Relaxed point defects in La4Al2O9 (P21/c)

Each is one defect in a periodic cell, named by the atoms that it adds and removes. Nearby atoms may have rearranged, and its site needn't be the most stable one. Unless it was free, the lattice is the bulk crystal's, which may come from another functional.

One interstitial K atom (Al16KLa32O72, charge +1), relaxed in r2SCAN:
121
Lattice="-4.0719 0 -10.7674 7.9458 -11.0863 -0.0067 -7.9458 -11.0863 0.0067" pbc="T T T"
K -1.097 -17.363 -10.613
O -0.819 -14.201 -10.573
O -8.784 -14.033 -10.575
O -5.283 -3.044 -10.459
O -5.262 -14.1 -10.429
La -3.067 -12.478 -9.988
La -3.037 -1.401 -9.966
La -7.069 -12.485 -9.865
La 0.884 -12.511 -9.932
O -5.019 -11.173 -9.663
O 2.896 -11.198 -9.678
O -9.052 -11.088 -9.631
O -1.104 -11.149 -9.624
Al -3.331 -7.692 -9.459
O -5.087 -19.31 -9.441
Al -3.42 -18.795 -9.404
O -5.024 -8.189 -9.444
Al 1.174 -7.721 -9.358
Al -6.701 -7.719 -9.324
O -6.952 -17.119 -8.918
O -3.123 -17.129 -8.867
O -3.134 -6.036 -8.892
O -7.01 -6.046 -8.839
La -1.042 -4.645 -8.76
La -5.091 -15.584 -8.506
La -5.058 -4.496 -8.525
La -1.055 -15.483 -8.384
O -2.909 -14.14 -8.153
O -2.861 -3.15 -8.197
O -2.821 -19.788 -8.085
O -2.773 -8.701 -8.127
O -7.278 -14.244 -8.036
O 0.713 -14.138 -8.008
O 0.694 -8.674 -7.952
O -7.202 -8.695 -7.94
La 2.928 -10.053 -7.615
La -5.007 -10.041 -7.604
La -9.038 -10.193 -7.414
La -1.084 -10.19 -7.403
O -6.95 -11.58 -7.276
O 4.834 -11.585 -7.281
O -3.144 -11.528 -7.16
O 1.021 -11.52 -7.161
Al -3.317 -2.171 -6.795
O 2.939 -13.724 -6.67
Al -6.743 -13.226 -6.696
Al -3.384 -13.201 -6.734
O -5.054 -13.728 -6.644
Al 1.27 -13.172 -6.645
O -1.013 -5.543 -6.555
O -5.047 -16.724 -6.47
O -5.062 -5.627 -6.486
O -1.041 -16.623 -6.407
La -2.995 -6.942 -6.33
La -3.023 -18.056 -6.229
La -7.036 -6.953 -6.181
La 0.894 -6.943 -6.182
O 3.154 -8.567 -5.697
O -4.8 -8.539 -5.686
O -1.301 -19.614 -5.577
O -1.299 -8.498 -5.574
O -2.761 -13.689 -5.183
O -2.749 -2.58 -5.201
O -7.241 -13.6 -5.061
O 0.749 -13.644 -5.041
La -4.969 -15.244 -4.571
La 2.968 -15.238 -4.585
La -1.037 -4.127 -4.53
La -1.072 -15.233 -4.395
O 0.971 -16.565 -4.309
O -3.014 -5.558 -4.31
O 0.993 -5.457 -4.293
O -3.056 -16.637 -4.2
Al -5.289 -8.946 -4.054
Al 2.661 -8.947 -4.061
O -6.995 -8.462 -4.081
O 0.97 -8.443 -4.085
Al -0.746 -20.032 -3.983
Al -0.713 -8.946 -3.997
O -8.897 -10.609 -3.487
O -5.068 -10.593 -3.479
O -0.942 -10.615 -3.531
O 2.875 -10.594 -3.486
La -2.979 -11.99 -3.357
La 4.965 -11.991 -3.38
La -7.015 -12.149 -3.132
La 0.947 -12.13 -3.148
O -4.793 -13.494 -2.806
O 3.159 -13.458 -2.809
O -4.763 -7.933 -2.701
O 3.214 -7.934 -2.725
O -1.276 -2.399 -2.66
O -1.22 -19.04 -2.592
O -1.279 -13.47 -2.622
O -1.194 -7.981 -2.593
La 0.922 -17.723 -2.347
La 1.026 -6.597 -2.251
La -2.93 -6.479 -2.222
O 2.886 -16.107 -2.062
La -3.043 -17.534 -1.994
O -0.925 -16.136 -1.882
O -0.931 -5.067 -1.917
O 2.889 -5.054 -1.857
Al -5.274 -14.459 -1.403
Al 2.681 -14.47 -1.442
Al -0.704 -14.484 -1.298
O 0.991 -13.977 -1.307
Al -0.717 -3.416 -1.333
O 0.975 -2.903 -1.312
O 4.977 -11.097 -1.15
O -2.961 -11.083 -1.142
O -6.999 -11.003 -1.083
O 0.945 -11 -1.093
La -4.948 -9.744 -0.907
La 2.993 -9.699 -0.893
La -1.053 -20.799 -0.79
La -1.031 -9.696 -0.784
O 1.191 -19.147 -0.281
O 1.211 -8.081 -0.331
O -3.222 -8.122 -0.16
O 4.7 -8.148 -0.191

One interstitial K atom (Al16KLa32O72, charge -1), loosely relaxed in r2SCAN:
121
Lattice="-4.0719 0 -10.7674 7.9458 -11.0863 -0.0067 -7.9458 -11.0863 0.0067" pbc="T T T"
O -0.831 -14.119 -10.563
O -8.813 -14.028 -10.557
K -1.11 -17.289 -10.485
O -5.333 -14.078 -10.487
O -5.251 -3.008 -10.485
La -3.075 -12.456 -9.976
La -3.042 -1.4 -9.972
La -7.076 -12.479 -9.861
La 0.909 -12.492 -9.927
O -5.049 -11.153 -9.689
O 2.926 -11.175 -9.707
O -9.064 -11.077 -9.633
O -1.094 -11.111 -9.641
O -5.103 -19.325 -9.457
O -5.012 -8.2 -9.468
Al -3.312 -7.719 -9.451
Al -3.44 -18.8 -9.406
Al 1.153 -7.742 -9.36
Al -6.686 -7.721 -9.326
O -3.089 -6.069 -8.883
O 0.952 -6.063 -8.903
O -3.189 -17.159 -8.816
O -6.945 -6.064 -8.802
La -1.043 -4.648 -8.756
La -5.091 -15.573 -8.529
La -5.055 -4.492 -8.532
La -1.052 -15.292 -8.282
O -3.079 -14.197 -8.326
O 0.938 -14.2 -8.177
O -2.87 -3.145 -8.195
O -2.82 -19.816 -8.114
O -2.78 -8.74 -8.118
O -7.283 -14.242 -8.03
O -7.204 -8.715 -7.96
O 0.688 -8.707 -7.955
La -4.999 -10.057 -7.608
La 2.922 -10.065 -7.624
La -1.085 -10.314 -7.384
La -9.04 -10.197 -7.412
O -6.942 -11.588 -7.27
O -3.205 -11.565 -7.261
O 1.083 -11.551 -7.256
O 4.829 -11.589 -7.283
Al -3.211 -13.267 -6.759
Al -3.36 -2.171 -6.795
O -4.995 -13.747 -6.696
Al -6.678 -13.236 -6.708
Al 1.132 -13.228 -6.677
O 2.904 -13.721 -6.648
O -5.072 -16.728 -6.472
O -5.036 -5.634 -6.479
O -1.017 -5.544 -6.549
O -1.033 -16.708 -6.446
La -3.022 -18.039 -6.268
La -2.992 -6.96 -6.327
La 0.899 -6.952 -6.2
La -7.031 -6.936 -6.214
O -4.788 -8.55 -5.69
O 3.139 -8.564 -5.71
O -1.328 -19.647 -5.587
O -1.306 -8.527 -5.572
O -2.749 -2.57 -5.209
O -7.184 -13.612 -5.068
O -3.015 -13.681 -5.03
O 0.921 -13.652 -4.948
La -4.963 -15.202 -4.603
La 2.953 -15.198 -4.61
La -1.079 -15.098 -4.582
La -1.035 -4.13 -4.545
O 0.964 -16.54 -4.338
O -2.994 -5.558 -4.297
O 0.96 -5.474 -4.295
O -3.043 -16.615 -4.241
Al -5.297 -8.933 -4.062
Al 2.662 -8.937 -4.07
O 0.966 -8.452 -4.08
O -6.997 -8.446 -4.099
Al -0.742 -20.028 -3.999
Al -0.722 -8.938 -3.989
O -8.879 -10.607 -3.498
O -5.085 -10.578 -3.48
O -0.948 -10.599 -3.492
O 2.893 -10.58 -3.495
La 4.972 -11.983 -3.385
La -3.003 -11.98 -3.336
La -6.999 -12.147 -3.134
La 0.957 -12.123 -3.131
O -4.807 -13.46 -2.762
O 3.196 -13.448 -2.777
O -1.259 -13.461 -2.67
O -4.757 -7.922 -2.716
O 3.215 -7.914 -2.745
O -1.262 -2.393 -2.687
O -1.22 -19.039 -2.609
O -1.202 -7.957 -2.594
La 0.912 -17.669 -2.369
La 1.028 -6.588 -2.262
La -2.955 -6.454 -2.2
La -3.017 -17.501 -2.053
O 2.879 -16.101 -2.005
O -0.934 -5.058 -1.908
O -0.92 -16.154 -1.824
O 2.893 -5.048 -1.843
Al -5.277 -14.456 -1.392
Al 2.679 -14.449 -1.419
Al -0.713 -3.403 -1.351
Al -0.714 -14.477 -1.333
O 0.983 -13.965 -1.31
O 0.975 -2.902 -1.327
O 5 -11.071 -1.175
O -2.984 -11.057 -1.126
O -6.989 -10.989 -1.094
O 0.946 -10.968 -1.094
La -4.959 -9.708 -0.894
La 3.005 -9.69 -0.898
La -1.044 -20.779 -0.807
La -1.037 -9.69 -0.799
O 1.189 -19.115 -0.287
O 1.227 -8.075 -0.334
O -3.239 -8.089 -0.158
O 4.701 -8.133 -0.21

One interstitial K atom (Al16KLa32O72, atomic moments summing to 0.4 μB), loosely relaxed in r2SCAN:
121
Lattice="-4.0719 0 -10.7674 7.9458 -11.0863 -0.0067 -7.9458 -11.0863 0.0067" pbc="T T T"
O -0.836 -14.16 -10.558
O -8.799 -14.028 -10.572
K -1.104 -17.281 -10.514
O -5.304 -14.091 -10.474
O -5.261 -3.026 -10.477
La -3.072 -12.472 -9.999
La 0.901 -12.506 -9.95
La -3.039 -1.398 -9.974
La -7.074 -12.483 -9.874
O -5.03 -11.165 -9.678
O 2.907 -11.186 -9.696
O -9.056 -11.08 -9.642
O -1.101 -11.137 -9.633
O -5.095 -19.313 -9.458
O -5.02 -8.193 -9.462
Al -3.321 -7.709 -9.459
Al -3.431 -18.786 -9.407
Al 1.163 -7.731 -9.366
Al -6.694 -7.708 -9.324
O -6.975 -17.135 -8.909
O -3.106 -6.059 -8.889
O -3.167 -17.136 -8.828
O -6.97 -6.046 -8.805
La -1.044 -4.648 -8.764
La -5.095 -15.577 -8.525
La -5.051 -4.493 -8.533
La -1.048 -15.342 -8.271
O -3.037 -14.162 -8.246
O -2.857 -3.145 -8.203
O -2.828 -19.801 -8.105
O 0.893 -14.168 -8.117
O -2.778 -8.729 -8.129
O -7.297 -14.238 -8.041
O -7.197 -8.704 -7.954
O 0.69 -8.694 -7.964
La 2.925 -10.059 -7.627
La -5.006 -10.049 -7.611
La -9.037 -10.188 -7.422
La -1.083 -10.241 -7.401
O -6.955 -11.579 -7.28
O -3.109 -0.497 -7.288
O -3.167 -11.55 -7.199
O 1.045 -11.541 -7.206
Al -3.35 -13.234 -6.752
Al -3.315 -2.167 -6.798
O -5.056 -13.734 -6.673
Al -6.737 -13.227 -6.705
Al 1.246 -13.203 -6.669
O 2.951 -13.719 -6.643
O -1.015 -5.546 -6.554
O -5.063 -16.72 -6.475
O -5.041 -5.626 -6.481
O -1.036 -16.7 -6.418
La -3.026 -18.052 -6.253
La -2.994 -6.949 -6.332
La -7.025 -6.945 -6.2
La 0.898 -6.946 -6.195
O 3.139 -8.568 -5.711
O -4.795 -8.547 -5.695
O -1.32 -19.641 -5.584
O -1.299 -8.512 -5.582
O -2.721 -2.563 -5.208
O -2.925 -13.687 -5.108
O -7.228 -13.6 -5.064
O 0.856 -13.645 -5.004
La -4.969 -15.22 -4.588
La 2.967 -15.22 -4.593
La -1.073 -15.164 -4.507
La -1.035 -4.131 -4.534
O 0.974 -16.543 -4.328
O -3.006 -5.559 -4.303
O 0.978 -5.469 -4.296
O -3.052 -16.619 -4.227
Al -5.294 -8.94 -4.064
Al 2.66 -8.943 -4.071
O -6.996 -8.451 -4.093
O 0.966 -8.448 -4.084
Al -0.744 -20.029 -3.993
Al -0.719 -8.942 -3.999
O -8.886 -10.605 -3.485
O -5.078 -10.586 -3.485
O -0.945 -10.611 -3.531
O 2.884 -10.588 -3.495
La 4.973 -11.986 -3.387
La -2.996 -11.983 -3.349
La -7.008 -12.146 -3.134
La 0.955 -12.125 -3.147
O -4.799 -13.477 -2.787
O 3.182 -13.452 -2.787
O -1.265 -13.46 -2.663
O -4.758 -7.926 -2.718
O 3.217 -7.924 -2.742
O -1.273 -2.395 -2.67
O -1.219 -19.037 -2.602
O -1.204 -7.973 -2.598
La 0.92 -17.689 -2.36
La 1.026 -6.595 -2.259
La -2.949 -6.466 -2.203
La -3.026 -17.512 -2.034
O 2.883 -16.103 -2.03
O -0.923 -16.14 -1.877
O -0.93 -5.065 -1.914
O 2.89 -5.052 -1.852
Al -5.276 -14.457 -1.402
Al 2.68 -14.458 -1.427
Al -0.712 -14.478 -1.332
O 0.985 -13.969 -1.316
Al -0.713 -3.411 -1.345
O 0.976 -2.9 -1.326
O 4.99 -11.079 -1.168
O -2.973 -11.062 -1.139
O -6.99 -10.989 -1.09
O 0.943 -10.982 -1.101
La -4.954 -9.71 -0.899
La 3.001 -9.696 -0.902
La -1.046 -20.786 -0.805
La -1.035 -9.691 -0.795
O 1.198 -19.111 -0.285
O 1.218 -8.083 -0.337
O -3.237 -8.086 -0.158
O 4.699 -8.138 -0.208
